Relaxed structures from a DFT study of interstitial O near the interface of amorphous SiO2 on amorphous InGaZnO4

They can include metastable forms and reference structures, such as a clean host or a free molecule. Learned potentials proposed many of the starting structures, and made any amorphous part.

A periodic cell (Ga20In20O151Si35Zn20, charge -1, net moment 1 μB), relaxed in HSE06:
246
Lattice="11 0 0 0 11 0 0 0 26.3236" pbc="T T T"
O 4.772 10.3 0.02
O 7.608 9.924 0.192
Si 9.302 10.034 0.156
O 9.706 0.524 0.448
O 6.726 1.879 0.401
O 4.667 3.756 0.542
Zn 0.432 5.817 0.539
O 1.595 7.504 0.474
Zn 8.859 2.161 0.629
O 9.577 6.286 0.636
Ga 6.287 0.143 0.727
O 2.203 2.501 0.716
O 2.115 10.431 0.769
In 5.396 5.768 0.917
O 6.629 7.417 1.141
O 10.001 9.029 1.242
Ga 1.006 8.834 1.787
In 8.584 7.484 1.944
Zn 2.931 3.919 2.017
In 1.927 1.019 2.202
O 9.024 3.308 2.175
O 1.005 4.746 2.172
O 6.047 10.818 2.491
O 4.286 5.407 2.67
O 2.854 8.519 2.76
Zn 4.676 9.402 2.769
Ga 10.68 3.601 2.88
O 0.808 10.313 3.069
O 0.379 1.961 3.216
O 5.971 2.87 3.214
O 0.424 7.703 3.24
O 9.643 6.395 3.415
O 3.512 10.976 3.365
O 3.065 2.576 3.464
Zn 7.845 2.575 3.492
O 8.087 8.627 3.681
Ga 5.524 4.542 3.817
Zn 3.616 7.009 3.754
O 6.969 5.653 3.938
Zn 0.712 5.872 3.936
Zn 7.429 10.371 3.873
In 5.026 1.23 4.034
Ga 2.251 9.809 4.106
O 8.545 0.924 4.238
O 5.11 8.221 4.328
In 10.628 0.625 4.634
O 10.454 4.287 4.628
In 9.89 8.118 4.73
O 2.392 6.114 4.944
Zn 6.833 7.438 4.883
Ga 2.526 2.211 5.196
In 8.544 5.043 5.234
O 6.169 10.943 5.287
O 1.688 0.586 5.408
O 4.744 4.583 5.479
O 7.346 3.27 5.613
O 2.566 9.017 5.691
O 10.469 9.829 5.655
O 4.212 1.868 5.901
O 8.526 6.993 5.968
Zn 5.069 9.354 5.985
O 0.138 7.008 6.116
O 1.872 3.543 6.344
Ga 3.134 4.985 6.305
In 7.926 1.305 6.353
O 10.094 1.786 6.366
Zn 10.841 3.589 6.465
Ga 1.843 7.521 6.496
Ga 5.697 3.605 6.755
O 6.198 8.011 7.013
In 1.984 10.5 7.236
O 9.412 4.805 7.31
O 2.954 6.393 7.453
Ga 9.945 6.665 7.515
Zn 10.015 9.86 7.529
O 4.222 10.191 7.545
O 8.146 10.572 7.491
Ga 4.486 1.02 7.63
O 6.116 1.897 7.584
O 6.545 4.962 7.765
O 3.991 3.903 7.91
Ga 7.527 8.89 7.904
O 2.723 1.266 8.203
O 1.582 8.637 8.176
O 9.216 8.19 8.317
Zn 10.322 1.626 8.394
Ga 2.368 3.036 8.422
Zn 5.698 6.677 8.421
O 8.467 2.263 8.473
O 0.296 10.967 8.454
Ga 7.981 4.08 8.578
O 0.522 3.265 8.742
O 0.324 6.201 8.803
Ga 6.8 1.522 9.383
In 2.271 6.986 9.393
O 4.33 7.665 9.517
O 5.024 0.744 9.649
O 6.817 9.143 9.608
Ga 10.765 4.705 9.658
In 4.726 9.651 9.665
Zn 4.811 4.103 9.792
O 6.606 3.328 9.945
O 8.935 4.886 9.963
Zn 0.889 9.639 9.957
O 3.086 3.037 10.241
O 6.298 6.183 10.466
O 3.484 5.579 10.572
O 2.852 10.135 10.736
O 7.645 0.748 10.831
In 8.327 9.725 10.869
O 10.29 10.353 10.869
In 3.134 1.136 10.969
O 1.375 8.01 11.102
Ga 7.926 5.846 11.236
O 0.524 4.973 11.329
Ga 4.766 6.753 11.319
O 9.768 2.498 11.463
Zn 2.364 4.297 11.519
O 8.994 7.26 11.695
In 7.737 2.687 11.783
Ga 10.584 0.89 11.87
O 1.28 1.577 12.001
O 4.727 8.484 12.091
In 0.122 6.903 12.349
O 5.737 2.505 12.377
Zn 10.576 3.83 12.627
O 7.599 4.64 12.594
In 2.684 8.92 12.71
O 7.554 9.493 12.787
O 3.614 1.139 13.048
O 4.56 5.707 13.084
O 9.932 0.035 13.438
O 2.185 6.857 13.393
Si 5.116 1.541 13.546
O 2.451 4.169 13.458
Zn 8.505 7.924 13.518
Ga 5.745 9.2 13.53
O 5.924 0.134 13.688
Zn 7.905 0.215 13.698
O 10.254 5.485 13.669
O 10.399 8.376 13.718
O 1.371 10.118 13.771
In 5.953 4.223 13.887
Si 3.112 5.62 13.897
In 1.923 2.059 13.995
O 8.233 2.094 14.011
O 10.87 2.675 14.164
Si 10.839 9.864 14.163
O 6.686 7.793 14.423
O 4.082 9.218 14.53
O 5.092 2.546 14.784
Si 9.472 2.532 14.98
Si 9.762 5.437 15.203
O 8.663 6.625 15.436
O 9.098 4.008 15.55
O 6.347 5.322 15.511
O 3.408 5.631 15.49
Si 7.019 6.735 15.623
O 10.372 10.011 15.726
O 2.099 1.978 15.973
Si 4.06 9.68 16.09
O 9.716 1.53 16.223
O 0.034 5.671 16.155
O 5.383 10.579 16.307
O 2.749 10.495 16.534
O 7.901 10.747 16.51
Si 9.506 10.993 16.665
Si 3.593 5.113 17.014
Si 2.47 0.982 17.148
O 4.394 3.736 17.078
O 6.663 7.391 17.054
O 4.227 8.442 17.1
Si 6.514 0.175 17.263
O 6.314 1.774 17.393
O 2.098 4.951 17.64
Si 0.579 5.497 17.647
Si 4.964 2.513 17.932
Si 5.27 7.49 17.873
O 3.788 1.409 18.006
O 4.46 6.105 17.963
O 1.281 0.913 18.244
O 9.939 10.743 18.191
O 0.55 6.981 18.303
O 10.602 4.52 18.5
O 6.456 10.541 18.752
Si 10.931 0.68 19.065
O 10.088 2.041 19.308
O 5.738 8.075 19.319
O 5.367 3.057 19.411
O 2.588 8.11 19.607
Si 1.16 7.358 19.734
Si 10.346 3.555 19.768
Si 5.866 9.593 19.909
O 4.342 9.946 20.347
O 3.118 3.915 20.427
O 1.394 5.993 20.548
O 0.17 8.348 20.54
O 0.27 10.985 20.474
O 0.652 3.499 20.699
Si 4.701 3.798 20.66
O 9.118 4.095 20.697
O 5.218 5.324 20.833
Si 3.328 8.811 20.872
Si 1.796 4.536 21.084
O 6.733 9.756 21.251
Si 0.605 9.687 21.358
O 4.051 7.635 21.734
O 2.179 9.559 21.726
O 4.986 2.97 22.014
Si 5.015 6.375 22.041
Si 8.837 3.932 22.282
O 6.503 6.913 22.316
O 7.553 3 22.524
O 1.956 4.696 22.67
O 10.829 9.772 22.75
Si 6.767 10.329 22.785
O 6.095 0.799 22.877
O 8.9 8.001 22.876
Si 6.126 2.396 22.996
O 10.164 3.373 23.001
O 8.545 5.377 23.028
O 8.346 10.564 23.102
Si 7.826 6.853 23.197
O 4.396 5.542 23.31
Si 9.436 9.434 23.452
O 6.109 9.32 23.83
Si 2.942 5.047 23.882
O 5.8 2.864 24.509
Si 10.608 3.394 24.57
O 2.386 6.35 24.678
O 0.769 2.296 24.806
O 2.982 3.686 24.772
O 7.469 6.862 24.774
O 2.872 9.082 25.038
O 9.688 9.392 25.033
O 3.022 0.917 25.11
O 10.981 4.866 25.125
O 9.176 3.143 25.329
Si 2.273 2.356 25.425
In 8.703 5.232 25.536
In 6.196 8.416 25.643
Si 2.786 7.571 25.668
Si 3.182 10.466 25.868
Si 5.971 3.201 26.085
O 4.33 7.25 26.137
O 6.91 4.524 26.306

A periodic cell (Ga20In20O151Si35Zn20, charge -2), relaxed in HSE06:
246
Lattice="11 0 0 0 11 0 0 0 26.3236" pbc="T T T"
O 7.513 9.864 0.163
Si 9.197 9.965 0.159
O 9.576 0.469 0.41
O 6.698 1.855 0.397
O 1.483 7.552 0.44
O 4.618 3.696 0.511
Zn 0.356 5.853 0.57
Ga 6.245 0.124 0.722
Zn 8.86 2.147 0.676
O 2.059 10.412 0.748
O 2.202 2.465 0.754
O 9.478 6.244 0.768
In 5.255 5.723 0.873
O 6.515 7.333 1.157
O 9.91 8.995 1.249
Ga 0.733 8.924 1.664
Zn 2.904 3.88 2.05
O 1.018 4.771 2.147
O 9.039 3.338 2.184
In 8.302 7.048 2.236
In 2.013 0.96 2.276
O 6.099 10.797 2.499
O 3.252 8.332 2.597
O 4.304 5.295 2.682
Zn 4.851 9.335 2.84
Ga 10.72 3.598 2.891
O 0.848 10.35 3.023
O 0.375 1.935 3.117
O 5.992 2.803 3.239
O 0.772 7.935 3.319
O 3.501 10.846 3.425
O 3.091 2.541 3.49
Zn 7.874 2.565 3.502
O 9.707 6.285 3.574
O 8.099 8.558 3.713
Ga 5.612 4.5 3.797
O 7.025 5.686 3.803
Zn 0.762 5.984 3.822
Zn 3.784 6.911 3.784
Ga 2.227 9.343 3.82
Zn 7.518 10.338 3.867
In 5.007 1.151 4.038
O 8.586 0.919 4.212
O 5.213 8.157 4.465
In 10.685 0.647 4.612
In 10 8.104 4.641
O 10.586 4.183 4.657
O 2.442 6.113 4.928
In 8.705 5.083 5.12
Zn 6.906 7.434 5.071
Ga 2.564 2.251 5.238
O 6.248 10.938 5.287
O 1.598 0.765 5.532
O 4.833 4.621 5.469
O 7.432 3.349 5.576
O 2.534 9.049 5.6
O 10.342 9.861 5.601
O 4.247 1.856 5.906
O 8.587 6.976 6.017
Zn 5.111 9.372 5.999
O 0.191 7.066 6.128
In 7.952 1.305 6.312
Ga 3.207 5.022 6.298
O 10.069 1.785 6.375
O 1.951 3.592 6.41
Zn 10.89 3.567 6.491
Ga 1.908 7.549 6.466
Ga 5.798 3.661 6.75
O 6.262 8.044 7.086
In 2.037 10.538 7.161
O 9.501 4.817 7.344
O 3.033 6.437 7.436
O 6.193 1.941 7.547
Ga 9.978 6.703 7.495
Zn 10.033 9.906 7.484
O 4.257 10.22 7.522
Ga 4.55 1.056 7.636
O 8.146 10.649 7.604
O 6.615 4.997 7.792
O 4.077 3.928 7.911
Ga 7.584 8.933 7.961
O 1.678 8.682 8.158
O 2.79 1.278 8.264
O 9.278 8.238 8.336
Zn 10.367 1.628 8.377
Ga 2.429 3.064 8.395
O 0.343 10.972 8.42
O 8.534 2.294 8.518
Zn 5.764 6.697 8.46
Ga 8.067 4.11 8.561
O 0.579 3.272 8.758
O 0.373 6.247 8.807
Ga 6.906 1.52 9.354
In 2.318 7.015 9.369
O 4.375 7.689 9.532
O 5.121 0.755 9.605
Ga 10.808 4.734 9.625
In 4.768 9.676 9.633
O 6.851 9.125 9.662
Zn 4.875 4.113 9.783
O 6.657 3.327 9.944
Zn 0.927 9.651 9.893
O 8.981 4.913 9.981
O 3.145 3.074 10.238
O 6.318 6.179 10.486
O 3.505 5.611 10.571
O 2.913 10.155 10.73
O 7.696 0.751 10.863
In 3.149 1.16 10.91
In 8.382 9.72 10.878
O 10.34 10.359 10.851
O 1.407 8.044 11.092
Ga 7.957 5.862 11.239
O 0.552 4.994 11.318
Ga 4.785 6.772 11.321
O 9.796 2.52 11.467
Zn 2.392 4.321 11.503
O 9.016 7.286 11.696
Ga 10.608 0.905 11.835
In 7.764 2.723 11.755
O 1.304 1.59 11.974
O 4.745 8.484 12.114
In 0.15 6.92 12.324
O 5.771 2.526 12.384
Zn 10.617 3.847 12.615
O 7.626 4.664 12.606
In 2.701 8.948 12.684
O 7.574 9.496 12.792
O 3.633 1.157 13.011
O 4.572 5.71 13.094
O 9.955 0.052 13.408
O 2.199 6.871 13.388
Si 5.128 1.552 13.532
O 2.456 4.178 13.451
Zn 8.529 7.935 13.527
Ga 5.763 9.212 13.534
Zn 7.916 0.249 13.608
O 5.934 0.144 13.681
O 10.277 5.502 13.661
O 10.425 8.389 13.704
O 1.392 10.139 13.773
In 5.967 4.226 13.877
Si 3.118 5.629 13.891
In 1.944 2.056 13.968
O 8.249 2.104 14
Si 10.853 9.883 14.141
O 10.892 2.686 14.162
O 6.701 7.806 14.437
O 4.093 9.235 14.532
O 5.088 2.55 14.778
Si 9.489 2.535 14.963
Si 9.775 5.439 15.187
O 8.676 6.626 15.434
O 9.111 4.011 15.536
O 6.356 5.323 15.508
O 3.396 5.638 15.492
Si 7.031 6.735 15.623
O 10.36 10.021 15.7
O 2.098 1.955 15.956
Si 4.065 9.682 16.09
O 9.717 1.534 16.214
O 0.04 5.662 16.154
O 5.378 10.593 16.318
O 7.897 10.751 16.542
O 2.748 10.481 16.553
Si 9.502 10.997 16.65
Si 3.586 5.116 17.01
Si 2.466 0.976 17.143
O 4.385 3.737 17.073
O 6.674 7.377 17.064
O 4.239 8.438 17.092
Si 6.508 0.18 17.278
O 6.31 1.781 17.411
O 2.094 4.952 17.649
Si 0.569 5.483 17.648
Si 4.953 2.518 17.933
Si 5.274 7.483 17.869
O 3.78 1.413 18.003
O 4.456 6.103 17.961
O 9.954 10.727 18.171
O 1.282 0.917 18.25
O 0.519 6.964 18.31
O 10.595 4.499 18.498
O 6.43 10.544 18.767
Si 10.927 0.666 19.057
O 10.073 2.021 19.297
O 5.726 8.068 19.319
O 5.343 3.067 19.413
O 2.552 8.099 19.609
Si 1.127 7.341 19.741
Si 10.326 3.533 19.764
Si 5.838 9.585 19.914
O 4.308 9.93 20.344
O 3.086 3.896 20.441
O 0.136 8.329 20.547
O 0.247 10.966 20.47
O 1.365 5.974 20.551
O 0.625 3.476 20.704
Si 4.671 3.789 20.67
O 9.096 4.064 20.692
O 5.175 5.317 20.852
Si 3.291 8.801 20.874
Si 1.763 4.518 21.094
O 6.696 9.735 21.26
Si 0.565 9.67 21.366
O 4.006 7.625 21.736
O 2.142 9.548 21.728
O 4.962 2.948 22.013
Si 4.965 6.365 22.061
Si 8.803 3.91 22.28
O 6.448 6.904 22.34
O 7.531 2.956 22.503
O 1.905 4.679 22.679
O 10.781 9.753 22.751
Si 6.723 10.297 22.8
O 6.053 0.769 22.878
O 8.857 7.975 22.859
Si 6.102 2.367 22.993
O 10.125 3.37 23.023
O 8.488 5.357 22.991
O 8.303 10.536 23.112
Si 7.786 6.826 23.2
O 4.331 5.537 23.324
Si 9.388 9.4 23.458
O 6.067 9.281 23.834
Si 2.874 5.051 23.901
O 5.785 2.847 24.499
Si 10.544 3.414 24.602
O 2.294 6.358 24.668
O 2.919 3.699 24.798
O 7.446 6.838 24.779
O 0.715 2.336 24.867
O 2.825 9.087 25.012
O 9.625 9.328 25.037
O 2.957 0.918 25.098
O 10.877 4.909 25.14
O 9.121 3.141 25.357
Si 2.232 2.356 25.466
In 8.649 5.235 25.601
Si 2.701 7.587 25.661
In 6.135 8.376 25.664
Si 3.134 10.464 25.86
Si 5.945 3.168 26.081
O 4.251 7.219 26.081
O 6.85 4.511 26.315
O 4.727 10.319 26.314

A periodic cell (Ga20In20O150Si35Zn20), relaxed in r2SCAN:
245
Lattice="11 0 0 0 11 0 0 0 26.3236" pbc="T T T"
Si 9.351 10.069 0.136
O 4.721 10.268 0.083
O 7.681 10.066 0.16
O 6.713 1.871 0.372
O 1.594 7.394 0.526
O 9.914 0.541 0.591
Zn 8.755 2.132 0.616
O 4.582 3.679 0.589
Zn 0.466 5.716 0.576
Ga 6.244 0.146 0.741
O 1.979 2.385 0.67
O 1.984 10.309 0.715
In 5.411 5.785 0.973
O 9.558 5.976 0.996
O 6.692 7.463 1.137
O 10.005 8.989 1.152
In 0.865 0.804 1.6
In 8.667 7.52 1.944
Ga 1.005 8.603 1.944
Zn 2.927 3.644 1.968
O 9.047 3.209 2.166
O 1.073 4.694 2.183
O 6.129 10.798 2.498
O 4.338 5.471 2.691
O 2.726 8.512 2.838
Zn 4.661 9.45 2.795
Ga 10.672 3.639 2.873
O 6.065 2.883 3.139
O 10.96 7.425 3.078
O 0.659 10.214 3.088
O 0.43 1.999 3.23
O 3.602 10.992 3.34
Zn 7.887 2.517 3.535
O 3.364 2.84 3.636
Zn 3.688 7.04 3.738
O 8.197 8.558 3.679
Ga 5.512 4.511 3.801
O 7.026 5.625 3.926
Zn 0.832 5.879 3.93
Zn 7.452 10.311 3.882
In 5.049 1.286 4.008
Ga 2.259 10.036 4.085
O 8.608 0.849 4.239
O 5.169 8.246 4.289
O 10.372 4.521 4.512
In 10.672 0.675 4.716
In 10 8.206 4.792
O 2.447 6.171 4.926
Zn 6.854 7.401 4.887
Ga 2.618 2.276 5.181
O 6.216 10.946 5.284
O 1.763 0.644 5.37
In 8.39 4.953 5.419
O 4.833 4.666 5.506
O 7.309 3.145 5.588
O 2.597 9.1 5.638
O 10.588 9.877 5.769
O 8.633 6.976 5.857
O 4.304 1.925 5.976
Zn 5.082 9.365 5.965
O 0.23 7.022 6.092
O 10.123 1.909 6.336
O 1.9 3.601 6.322
Ga 3.193 5.027 6.285
In 7.927 1.237 6.376
Zn 10.905 3.693 6.383
Ga 1.935 7.586 6.47
Ga 5.645 3.512 6.757
O 6.246 7.955 6.939
In 2.024 10.52 7.228
O 9.478 4.794 7.3
O 3.063 6.455 7.418
Ga 10.038 6.645 7.497
O 8.196 10.512 7.498
O 6.173 1.839 7.649
O 4.269 10.157 7.561
Ga 4.539 0.977 7.69
O 6.638 4.917 7.661
Zn 10.069 9.839 7.653
O 4.037 3.948 7.929
Ga 7.547 8.831 7.893
O 2.771 1.281 8.223
O 1.598 8.647 8.156
Zn 5.672 6.609 8.341
O 9.249 8.133 8.292
O 0.352 0.02 8.449
Zn 10.387 1.677 8.366
Ga 2.424 3.063 8.444
O 8.523 2.228 8.482
Ga 7.984 4.03 8.621
O 0.582 3.267 8.758
O 0.391 6.165 8.768
Ga 6.859 1.465 9.434
In 2.305 6.986 9.376
O 4.379 7.634 9.484
O 6.863 9.08 9.603
O 5.064 0.708 9.699
Ga 10.793 4.694 9.661
In 4.783 9.611 9.741
O 6.651 3.302 9.943
Zn 4.869 4.128 9.854
O 8.96 4.92 9.936
Zn 0.956 9.662 9.962
O 3.157 3.055 10.251
O 6.272 6.079 10.429
O 3.471 5.585 10.578
O 2.862 10.124 10.729
O 10.33 10.336 10.82
O 7.699 0.693 10.887
In 3.157 1.135 10.948
In 8.39 9.607 10.896
O 1.397 8.016 11.077
Ga 7.926 5.855 11.218
O 0.544 4.986 11.326
Ga 4.776 6.739 11.313
O 9.782 2.538 11.408
Zn 2.375 4.282 11.524
O 8.965 7.312 11.65
Ga 10.58 0.906 11.788
In 7.754 2.686 11.816
O 1.281 1.602 11.938
O 4.765 8.505 12.038
In 0.151 6.916 12.335
O 5.724 2.516 12.354
Zn 10.59 3.844 12.612
O 7.615 4.665 12.597
In 2.7 8.944 12.714
O 7.577 9.467 12.814
O 3.613 1.113 13.036
O 4.568 5.724 13.075
O 9.93 0.066 13.37
O 2.188 6.878 13.391
Si 5.113 1.538 13.531
O 2.449 4.177 13.456
Zn 8.515 7.895 13.548
Ga 5.76 9.2 13.523
Zn 7.912 0.223 13.631
O 10.237 5.511 13.635
O 5.934 0.133 13.653
O 10.41 8.402 13.671
O 1.372 10.178 13.747
In 5.953 4.225 13.893
Si 3.114 5.631 13.892
In 1.904 2.025 13.96
O 8.219 2.104 13.993
O 10.861 2.686 14.14
Si 10.833 9.901 14.116
O 6.645 7.756 14.397
O 4.081 9.217 14.508
O 5.096 2.532 14.781
Si 9.463 2.547 14.963
Si 9.756 5.455 15.177
O 8.654 6.651 15.408
O 9.085 4.028 15.521
O 6.355 5.3 15.538
O 3.419 5.649 15.484
Si 7 6.732 15.619
O 10.35 10.035 15.675
O 2.135 2.031 15.937
O 0.036 5.68 16.123
Si 4.052 9.693 16.074
O 9.703 1.547 16.208
O 5.378 10.593 16.284
O 2.738 10.522 16.494
O 7.892 10.745 16.51
Si 9.495 0.003 16.642
Si 3.592 5.116 17.008
O 6.646 7.41 17.043
Si 2.478 1.018 17.11
O 4.404 3.744 17.062
O 4.209 8.461 17.099
Si 6.505 0.179 17.258
O 6.32 1.782 17.401
O 2.093 4.941 17.626
Si 0.576 5.496 17.62
Si 4.967 2.526 17.929
Si 5.253 7.5 17.87
O 3.791 1.417 17.994
O 4.448 6.111 17.969
O 1.266 0.979 18.18
O 9.955 10.745 18.163
O 0.553 6.979 18.282
O 10.588 4.527 18.474
O 6.433 10.541 18.751
Si 10.936 0.712 19.02
O 10.062 2.051 19.282
O 5.725 8.069 19.326
O 5.347 3.084 19.414
O 2.59 8.064 19.62
Si 10.332 3.562 19.744
Si 1.127 7.369 19.723
Si 5.846 9.592 19.91
O 0.332 0.04 20.427
O 3.119 4.068 20.402
O 4.318 9.934 20.352
O 0.142 8.408 20.475
O 1.278 6.028 20.607
O 0.649 3.5 20.673
Si 4.692 3.849 20.656
O 9.095 4.101 20.672
O 5.307 5.337 20.89
Si 3.32 8.784 20.881
Si 1.758 4.572 21.082
Si 0.609 9.727 21.306
O 6.7 9.746 21.271
O 2.165 9.535 21.728
O 4.046 7.62 21.765
O 4.896 2.985 22.013
Si 5.025 6.376 22.096
Si 8.783 3.963 22.251
O 7.472 3.068 22.521
O 6.474 6.96 22.479
O 1.921 4.663 22.683
O 10.806 9.856 22.68
Si 6.733 10.361 22.787
O 6.045 0.825 22.857
O 8.901 8.062 22.908
Si 6.054 2.425 22.985
O 10.098 3.375 22.984
O 8.555 5.415 22.997
O 8.312 10.628 23.094
Si 7.868 6.877 23.25
O 4.376 5.509 23.337
Si 9.434 9.522 23.409
Si 2.923 4.995 23.887
O 6.095 9.377 23.881
O 5.717 2.862 24.514
Si 10.53 3.367 24.546
O 0.699 2.261 24.733
O 2.362 6.27 24.73
O 2.942 3.622 24.775
O 7.61 6.891 24.86
O 9.768 9.567 24.987
O 2.957 0.849 25.106
O 2.871 9.003 25.055
O 10.874 4.843 25.169
O 9.109 3.076 25.323
Si 2.2 2.295 25.377
In 8.685 5.202 25.662
Si 2.782 7.499 25.703
In 6.2 8.425 25.655
Si 3.13 10.403 25.884
Si 5.885 3.181 26.092
O 4.344 7.216 26.156
O 6.825 4.518 26.308
